Relaxed crystal structures

NaBa3RuO6 (R-3c), relaxed in r2SCAN:
{"group": "R-3c", "cell": {"a": 10.145, "c": 11.867}, "sites": [["Na", "6a", 0, 0, 0.25], ["Ba", "18e", 0.3565, 0, 0.25], ["Ru", "6b", 0, 0, 0], ["O", "36f", 0.0173, 0.1664, 0.4017]]}
